Relaxed structures: F-43m CdS(111)A on Fm-3m Mg2Sn(111)

4 cells of CdS(111)A on 3 of Mg2Sn(111), with [1-10] along [1-21]; the film is strained by −0.5% and −0.5% in the plane and +0.4% along its normal. The learned potential PET-MAD placed the film on the substrate, for up to three pairs of terminations. DFT then relaxed up to 6 Å on each side of the interface, with the rest of the substrate held and the rest of the film rigid, and the same atoms of each slab alone.

The interface (28 Cd, 36 Mg, 28 S and 18 Sn atoms), relaxed in r2SCAN+rVV10:
110
Lattice="0 8.2516 0 -7.1461 -4.1258 0 0 0 60.48" pbc="T T F"
Mg -4.762 -0.001 7.708
Mg -7.144 4.125 7.708
Mg -2.38 4.125 7.708
Sn -2.382 1.374 8.358
Sn -4.764 5.499 8.358
Sn 0 5.499 8.358
Mg -7.143 -1.377 9.447
Mg -4.761 2.749 9.447
Mg -2.379 6.875 9.447
Mg -7.143 1.374 11.331
Mg -2.379 1.374 11.331
Mg -4.761 5.5 11.331
Sn -2.382 -1.375 12.337
Sn -4.764 2.75 12.337
Sn 0 2.751 12.337
Mg -4.764 0 13.309
Mg 0 0 13.309
Mg -2.382 4.126 13.309
Mg -2.382 -1.375 15.254
Mg -4.764 2.75 15.254
Mg 0 2.751 15.254
Sn -4.764 0 16.227
Sn 0 0 16.227
Sn -2.382 4.126 16.227
Mg -4.764 -2.751 17.199
Mg -2.382 1.375 17.199
Mg 0 5.501 17.199
Mg -4.764 0 19.144
Mg 0 0 19.144
Mg -2.382 4.126 19.144
Sn -4.764 -2.751 20.116
Sn -2.382 1.375 20.116
Sn 0 5.501 20.116
Mg -2.382 -1.375 21.089
Mg -4.764 2.75 21.089
Mg 0 2.751 21.089
Mg -4.764 -2.751 23.034
Mg -2.382 1.375 23.034
Mg 0 5.501 23.034
Sn -2.382 -1.375 24.006
Sn -4.764 2.75 24.006
Sn 0 2.75 24.006
Mg -7.131 -4.096 24.968
Mg -4.731 -0.025 25.012
Mg -2.411 4.104 24.969
Mg -4.762 2.673 26.927
Mg -0.032 2.785 26.934
Mg -2.304 6.873 26.96
Sn -7.127 4.07 27.879
Sn -2.35 4.115 27.885
Sn -4.801 0.028 27.995
Mg -4.755 5.482 28.177
Mg -2.333 1.353 28.677
Mg -6.823 1.148 30.325
Cd -3.591 -0.83 30.538
Cd -6.92 -3.165 30.561
Cd -3.266 3.599 30.573
S -2.241 1.278 31.317
S -5.614 3.071 31.428
S -1.972 5.623 31.41
S -5.982 -0.942 31.458
Cd -2.187 1.243 33.919
Cd -2.125 5.447 33.933
Cd -5.809 -0.905 33.974
Cd -5.677 3.234 33.951
S -4.55 1.138 34.799
S -1.048 3.316 34.797
S -4.516 5.327 34.781
S -0.919 7.489 34.795
Cd -4.542 1.227 37.326
Cd -0.969 3.29 37.326
Cd -4.542 5.353 37.326
Cd -0.969 7.416 37.326
S -6.923 -2.898 38.193
S -3.35 -0.835 38.193
S -6.923 1.228 38.193
S -3.35 3.291 38.193
Cd -6.924 -2.899 40.726
Cd -3.351 -0.836 40.726
Cd -6.924 1.227 40.726
Cd -3.351 3.29 40.726
S -5.732 -0.835 41.592
S -2.159 1.228 41.592
S -5.732 3.291 41.592
S -2.159 5.354 41.592
Cd -5.733 -0.836 44.125
Cd -2.16 1.227 44.125
Cd -5.733 3.29 44.125
Cd -2.16 5.353 44.125
S -4.542 1.228 44.992
S -0.968 3.291 44.992
S -4.542 5.354 44.992
S -0.968 7.417 44.992
Cd -4.542 1.227 47.525
Cd -0.969 3.29 47.525
Cd -4.542 5.353 47.525
Cd -0.969 7.416 47.525
S -6.922 -2.896 48.322
S -3.356 -0.835 48.324
S -6.922 1.225 48.325
S -3.353 3.293 48.519
Cd -6.832 -2.735 50.826
Cd -3.552 -0.85 50.829
Cd -6.836 1.061 50.833
Cd -3.354 3.295 51.13
S -2.122 1.146 51.767
S -5.831 3.289 51.793
S -2.121 5.433 51.809
S -5.742 -0.836 51.951
Cd -0.977 7.427 52.773

The strained slab of F-43m CdS(111)A alone (28 Cd and 28 S atoms), relaxed in r2SCAN+rVV10:
56
Lattice="0 8.2516 0 -7.1461 -4.1258 0 0 0 34.56" pbc="T T F"
Cd -6.748 -2.897 6.532
Cd -3.439 -0.98 6.534
Cd -3.433 3.435 6.531
S -5.849 -0.634 6.63
S -5.846 3.092 6.619
S -1.934 5.355 6.629
S -2.156 1.227 6.666
Cd -5.76 3.249 9.149
Cd -5.758 -0.817 9.159
Cd -2.167 1.218 9.235
Cd -2.141 5.344 9.157
S -4.555 5.341 10.025
S -4.548 1.219 10.066
S -0.98 3.282 10.067
S -0.978 7.408 10.066
Cd -4.559 1.21 12.582
Cd -0.986 3.273 12.582
Cd -4.559 5.336 12.582
Cd -0.986 7.399 12.582
S -6.94 -2.915 13.449
S -3.367 -0.852 13.449
S -6.94 1.211 13.449
S -3.367 3.274 13.449
Cd -6.941 -2.916 15.982
Cd -3.368 -0.853 15.982
Cd -6.941 1.21 15.982
Cd -3.368 3.273 15.982
S -5.749 -0.852 16.849
S -2.176 1.211 16.849
S -5.749 3.274 16.849
S -2.176 5.337 16.849
Cd -5.75 -0.853 19.381
Cd -2.177 1.21 19.381
Cd -5.75 3.273 19.381
Cd -2.177 5.336 19.381
S -4.558 1.211 20.248
S -0.985 3.274 20.248
S -4.558 5.337 20.248
S -0.985 7.4 20.248
Cd -4.559 1.21 22.781
Cd -0.986 3.273 22.781
Cd -4.559 5.336 22.781
Cd -0.986 7.399 22.781
S -6.938 -2.913 23.578
S -3.373 -0.852 23.58
S -6.939 1.208 23.582
S -3.37 3.276 23.776
Cd -6.848 -2.752 26.082
Cd -3.568 -0.867 26.085
Cd -6.853 1.044 26.089
Cd -3.371 3.278 26.387
S -2.139 1.129 27.023
S -5.848 3.272 27.05
S -2.138 5.416 27.066
S -5.758 -0.853 27.207
Cd -0.994 7.41 28.029

The interface (28 Cd, 36 Mg, 28 S and 18 Sn atoms), relaxed in r2SCAN+rVV10:
110
Lattice="0 8.2516 0 -7.1461 -4.1258 0 0 0 60.48" pbc="T T F"
Mg -4.762 -0.001 7.936
Mg -7.144 4.125 7.936
Mg -2.38 4.125 7.936
Sn -2.382 1.374 8.586
Sn -4.764 5.499 8.586
Sn 0 5.499 8.586
Mg -7.143 -1.377 9.675
Mg -4.761 2.749 9.675
Mg -2.379 6.875 9.675
Mg -7.143 1.374 11.559
Mg -2.379 1.374 11.559
Mg -4.761 5.5 11.559
Sn -2.382 -1.375 12.564
Sn -4.764 2.75 12.564
Sn 0 2.751 12.564
Mg -4.764 0 13.537
Mg 0 0 13.537
Mg -2.382 4.126 13.537
Mg -2.382 -1.375 15.482
Mg -4.764 2.75 15.482
Mg 0 2.751 15.482
Sn -4.764 0 16.454
Sn 0 0 16.454
Sn -2.382 4.126 16.454
Mg -4.764 -2.751 17.427
Mg -2.382 1.375 17.427
Mg 0 5.501 17.427
Mg -4.764 0 19.372
Mg 0 0 19.372
Mg -2.382 4.126 19.372
Sn -4.764 -2.751 20.344
Sn -2.382 1.375 20.344
Sn 0 5.501 20.344
Mg -2.382 -1.375 21.317
Mg -4.764 2.75 21.317
Mg 0 2.751 21.317
Mg -4.764 -2.751 23.261
Mg -2.382 1.375 23.261
Mg 0 5.501 23.261
Sn -2.382 -1.375 24.234
Sn -4.764 2.75 24.234
Sn 0 2.75 24.234
Mg -7.093 4.096 25.192
Mg -2.376 4.171 25.175
Mg -4.753 0.023 25.443
Mg -0.257 2.605 27.106
Mg -4.544 3.03 27.104
Mg -2.029 6.917 27.06
Sn -3.685 0.596 28.107
Sn -2.317 4.391 28.167
Sn -6.941 4.046 28.252
Mg -6.662 1.203 28.357
Mg -4.641 -2.279 28.485
S -6.435 -0.965 29.467
Mg -1.51 1.996 29.684
Cd -3.531 0.294 30.968
Cd -6.721 3.168 31.024
Cd -2.813 4.748 31.032
Cd -6.546 -1.219 32.027
S -1.933 2.548 32.13
S -1.894 6.897 32.092
S -5.211 4.9 32.178
S -5.559 1.062 32.279
Cd -1.741 6.911 34.626
Cd -1.759 2.782 34.718
Cd -5.3 4.828 34.703
Cd -5.292 0.737 34.759
S -4.124 -1.341 35.559
S -0.55 0.722 35.559
S -4.124 2.785 35.559
S -0.55 4.848 35.559
Cd -4.124 -1.342 38.092
Cd -0.551 0.721 38.092
Cd -4.124 2.784 38.092
Cd -0.551 4.847 38.092
S -6.506 -1.341 38.959
S -2.933 0.722 38.959
S -6.506 2.785 38.959
S -2.933 4.848 38.959
Cd -6.506 -1.342 41.492
Cd -2.933 0.721 41.492
Cd -6.506 2.784 41.492
Cd -2.933 4.847 41.492
S -5.315 0.722 42.358
S -1.742 2.785 42.358
S -5.315 4.848 42.358
S -1.742 6.911 42.358
Cd -5.315 0.721 44.891
Cd -1.742 2.784 44.891
Cd -5.315 4.847 44.891
Cd -1.742 6.91 44.891
S -4.124 -1.341 45.758
S -0.55 0.722 45.758
S -4.124 2.785 45.758
S -0.55 4.848 45.758
Cd -4.137 -1.348 48.28
Cd -0.556 0.7 48.296
Cd -4.156 2.78 48.296
Cd -0.555 4.857 48.296
S -6.519 2.78 49.123
S -6.531 -1.347 49.156
S -2.94 0.728 49.156
S -2.939 4.832 49.157
Cd -6.087 -1.344 51.647
Cd -3.17 0.335 51.646
Cd -3.173 5.216 51.647
Cd -6.523 2.781 51.685
S -1.708 6.9 52.649
S -5.359 0.762 52.652
S -5.361 4.801 52.653

The strained slab of F-43m CdS(111)A alone (28 Cd and 28 S atoms), relaxed in r2SCAN+rVV10:
56
Lattice="0 8.2516 0 -7.1461 -4.1258 0 0 0 38.4" pbc="T T F"
S -4.14 -1.407 7.678
Cd -6.283 -1.408 9.164
Cd -3.061 0.448 9.164
Cd -3.065 4.99 9.163
S -1.758 2.719 9.777
Cd -6.511 2.717 10.174
S -5.316 0.641 10.363
S -5.319 4.795 10.365
S -1.762 6.844 10.359
Cd -1.764 2.708 12.475
Cd -5.335 0.639 12.869
Cd -5.335 4.779 12.87
Cd -1.773 6.834 12.864
S -4.147 -1.416 13.627
S -0.574 0.647 13.627
S -4.147 2.71 13.627
S -0.574 4.773 13.627
Cd -4.147 -1.417 16.16
Cd -0.574 0.646 16.16
Cd -4.147 2.709 16.16
Cd -0.574 4.772 16.16
S -6.529 -1.416 17.027
S -2.956 0.647 17.027
S -6.529 2.71 17.027
S -2.956 4.773 17.027
Cd -6.529 -1.417 19.56
Cd -2.956 0.646 19.56
Cd -6.529 2.709 19.56
Cd -2.956 4.772 19.56
S -5.338 0.647 20.427
S -1.765 2.71 20.427
S -5.338 4.773 20.427
S -1.765 6.836 20.427
Cd -5.338 0.646 22.96
Cd -1.766 2.709 22.96
Cd -5.338 4.772 22.96
Cd -1.766 6.835 22.96
S -4.147 -1.416 23.827
S -0.574 0.647 23.827
S -4.147 2.71 23.827
S -0.574 4.773 23.827
Cd -4.16 -1.423 26.349
Cd -0.579 0.625 26.365
Cd -4.179 2.705 26.365
Cd -0.578 4.782 26.365
S -6.554 -1.422 27.225
S -2.963 0.653 27.225
S -6.542 2.704 27.191
S -2.962 4.757 27.225
Cd -6.11 -1.419 29.716
Cd -3.193 0.26 29.715
Cd -3.196 5.141 29.716
Cd -6.546 2.706 29.754
S -5.382 0.687 30.721
S -5.384 4.726 30.722
S -1.731 6.825 30.718
